Relaxed structures: P-3m1 Sc2C(0001) on P63/mmc Ru(0001)

9 cells of Sc2C(0001) on 13 of Ru(0001), with [1-210] along [7-5-20]; the film is strained by −2.4% and −2.4% in the plane and +0.5% along its normal. The learned potential PET-MAD placed the film on the substrate, for up to three pairs of terminations. DFT then relaxed up to 6 Å on each side of the interface, with the rest of the substrate held and the rest of the film rigid, and the same atoms of each slab alone.

The interface (27 C, 78 Ru and 54 Sc atoms), relaxed in r2SCAN+rVV10:
159
Lattice="-2.6992 9.3502 0 -6.7479 -7.0126 0 0 0 40.32" pbc="T T F"
Ru -6.747 -5.455 6.837
Ru -5.397 -3.118 6.837
Ru -6.747 -0.78 6.837
Ru -4.048 -0.78 6.837
Ru -1.349 -0.78 6.837
Ru -8.097 1.557 6.837
Ru -5.397 1.557 6.837
Ru -2.698 1.557 6.837
Ru -6.747 3.895 6.837
Ru -4.048 3.895 6.837
Ru -1.349 3.895 6.837
Ru -5.397 6.232 6.837
Ru -2.698 6.232 6.837
Ru -6.748 -3.896 8.89
Ru -4.049 -3.896 8.89
Ru -8.097 -1.558 8.89
Ru -5.398 -1.558 8.89
Ru -2.699 -1.558 8.89
Ru -6.748 0.78 8.89
Ru -4.049 0.78 8.89
Ru -1.349 0.78 8.89
Ru -8.097 3.117 8.89
Ru -5.398 3.117 8.89
Ru -2.699 3.117 8.89
Ru -4.049 5.455 8.89
Ru -2.699 7.792 8.89
Ru -6.749 -5.455 11.041
Ru -5.399 -3.118 11.041
Ru -6.749 -0.78 11.041
Ru -4.049 -0.78 11.041
Ru -1.35 -0.78 11.041
Ru -8.098 1.557 11.041
Ru -5.399 1.557 11.041
Ru -2.7 1.557 11.041
Ru -6.749 3.895 11.041
Ru -4.049 3.895 11.041
Ru -1.35 3.895 11.041
Ru -5.399 6.232 11.041
Ru -2.7 6.232 11.041
Ru -6.749 -3.887 13.202
Ru -4.057 -3.877 13.193
Ru -8.101 -1.551 13.203
Ru -5.4 -1.549 13.202
Ru -2.701 -1.543 13.209
Ru -6.756 0.779 13.195
Ru -4.039 0.784 13.196
Ru -1.345 0.785 13.211
Ru -8.108 3.119 13.198
Ru -5.4 3.125 13.185
Ru -2.688 3.123 13.193
Ru -4.053 5.472 13.197
Ru -2.707 7.798 13.212
Ru -6.738 -5.457 15.319
Ru -5.403 -3.112 15.305
Ru -6.755 -0.79 15.305
Ru -4.055 -0.776 15.313
Ru -1.351 -0.781 15.343
Ru -8.1 1.542 15.31
Ru -5.4 1.543 15.266
Ru -2.688 1.559 15.305
Ru -6.754 3.897 15.266
Ru -4.038 3.897 15.261
Ru -1.337 3.894 15.306
Ru -5.406 6.241 15.3
Ru -2.703 6.224 15.315
Ru -5.388 3.114 17.286
Ru -4.09 -3.961 17.38
Ru -6.767 -3.903 17.44
Ru -5.378 -1.576 17.445
Ru -2.725 -1.563 17.428
Ru -8.096 -1.531 17.44
Ru -6.66 0.764 17.394
Ru -4.008 0.831 17.388
Ru -1.329 0.801 17.427
Ru -8.057 3.06 17.388
Ru -2.723 3.189 17.376
Ru -4.119 5.45 17.376
Ru -2.691 7.769 17.43
Sc -5.932 -5.403 19.866
Sc -3.641 -3.068 19.866
Sc -6.802 -2.329 19.862
Sc -1.401 -0.772 19.854
Sc -4.581 -0.039 19.866
Sc -7.741 0.787 19.863
Sc -2.284 2.306 19.868
Sc -5.463 3.126 19.88
Sc -3.15 5.469 19.866
C -5.447 -3.614 21.194
C -3.201 -1.287 21.199
C -6.37 -0.506 21.196
C -0.958 1.044 21.198
C -4.115 1.813 21.164
C -7.266 2.622 21.165
C -1.852 4.148 21.189
C -4.991 4.947 21.16
C -2.757 7.284 21.199
Sc -3.653 3.635 22.35
Sc -7.244 -4.144 22.376
Sc -5.009 -1.799 22.376
Sc -8.156 -1.039 22.375
Sc -2.762 0.529 22.371
Sc -5.918 1.312 22.355
Sc -9.051 2.092 22.372
Sc -6.795 4.439 22.354
Sc -4.55 6.76 22.368
Sc -5.875 -5.479 25.598
Sc -3.625 -3.141 25.598
Sc -6.774 -2.362 25.598
Sc -1.376 -0.803 25.598
Sc -4.525 -0.024 25.598
Sc -7.674 0.755 25.598
Sc -2.276 2.313 25.598
Sc -5.425 3.092 25.598
Sc -3.175 5.43 25.598
C -5.423 -3.661 26.851
C -3.174 -1.323 26.851
C -6.323 -0.544 26.851
C -0.924 1.014 26.851
C -4.073 1.793 26.851
C -7.222 2.573 26.851
C -1.824 4.131 26.851
C -4.973 4.91 26.851
C -2.724 7.248 26.851
Sc -7.222 -4.181 28.099
Sc -4.973 -1.844 28.099
Sc -8.122 -1.064 28.099
Sc -2.724 0.494 28.099
Sc -5.873 1.273 28.099
Sc -9.022 2.052 28.099
Sc -3.623 3.611 28.099
Sc -6.772 4.39 28.099
Sc -4.523 6.727 28.099
Sc -5.868 -5.473 31.131
Sc -3.618 -3.136 31.131
Sc -6.767 -2.357 31.131
Sc -1.369 -0.798 31.131
Sc -4.518 -0.019 31.131
Sc -7.667 0.76 31.131
Sc -2.269 2.318 31.131
Sc -5.418 3.098 31.131
Sc -3.168 5.435 31.131
C -5.417 -3.657 32.411
C -3.168 -1.32 32.411
C -6.317 -0.541 32.411
C -0.919 1.018 32.411
C -4.068 1.797 32.411
C -7.217 2.576 32.411
C -1.818 4.134 32.411
C -4.967 4.914 32.411
C -2.718 7.251 32.411
Sc -7.216 -4.177 33.612
Sc -4.967 -1.84 33.612
Sc -8.116 -1.06 33.612
Sc -2.717 0.498 33.612
Sc -5.866 1.277 33.612
Sc -9.015 2.056 33.612
Sc -3.617 3.615 33.612
Sc -6.766 4.394 33.612
Sc -4.517 6.731 33.612

The strained slab of P-3m1 Sc2C(0001) alone (27 C and 54 Sc atoms), relaxed in r2SCAN+rVV10:
81
Lattice="-2.6992 9.3502 0 -6.7479 -7.0126 0 0 0 26.88" pbc="T T F"
Sc -5.886 -5.481 6.617
Sc -3.637 -3.143 6.617
Sc -6.786 -2.364 6.617
Sc -1.388 -0.806 6.617
Sc -4.537 -0.027 6.617
Sc -7.686 0.752 6.617
Sc -2.287 2.311 6.617
Sc -5.436 3.09 6.617
Sc -3.187 5.427 6.617
C -5.435 -3.657 7.764
C -3.185 -1.319 7.765
C -6.335 -0.54 7.764
C -0.936 1.018 7.764
C -4.085 1.798 7.764
C -7.234 2.577 7.764
C -1.836 4.135 7.764
C -4.985 4.914 7.764
C -2.736 7.252 7.764
Sc -7.235 -4.179 9.08
Sc -4.986 -1.842 9.08
Sc -8.135 -1.062 9.08
Sc -2.736 0.496 9.08
Sc -5.885 1.275 9.08
Sc -9.034 2.054 9.08
Sc -3.636 3.613 9.08
Sc -6.785 4.392 9.08
Sc -4.536 6.729 9.08
Sc -5.892 -5.47 12.194
Sc -3.643 -3.132 12.194
Sc -6.792 -2.353 12.194
Sc -1.394 -0.794 12.194
Sc -4.543 -0.015 12.194
Sc -7.692 0.764 12.194
Sc -2.293 2.322 12.194
Sc -5.442 3.101 12.194
Sc -3.193 5.439 12.194
C -5.441 -3.652 13.447
C -3.191 -1.314 13.447
C -6.34 -0.535 13.447
C -0.942 1.023 13.447
C -4.091 1.802 13.447
C -7.24 2.582 13.447
C -1.842 4.14 13.447
C -4.991 4.919 13.447
C -2.741 7.257 13.447
Sc -7.24 -4.172 14.695
Sc -4.991 -1.835 14.695
Sc -8.14 -1.055 14.695
Sc -2.741 0.503 14.695
Sc -5.89 1.282 14.695
Sc -9.039 2.061 14.695
Sc -3.641 3.62 14.695
Sc -6.79 4.399 14.695
Sc -4.541 6.736 14.695
Sc -5.885 -5.464 17.727
Sc -3.636 -3.127 17.727
Sc -6.785 -2.348 17.727
Sc -1.387 -0.789 17.727
Sc -4.536 -0.01 17.727
Sc -7.685 0.769 17.727
Sc -2.286 2.327 17.727
Sc -5.435 3.107 17.727
Sc -3.186 5.444 17.727
C -5.435 -3.648 19.007
C -3.186 -1.311 19.007
C -6.335 -0.532 19.007
C -0.936 1.027 19.007
C -4.085 1.806 19.007
C -7.234 2.585 19.007
C -1.836 4.143 19.007
C -4.985 4.923 19.007
C -2.736 7.26 19.007
Sc -7.233 -4.168 20.207
Sc -4.984 -1.831 20.207
Sc -8.133 -1.051 20.207
Sc -2.735 0.507 20.207
Sc -5.884 1.286 20.207
Sc -9.033 2.065 20.207
Sc -3.635 3.624 20.207
Sc -6.784 4.403 20.207
Sc -4.534 6.74 20.207
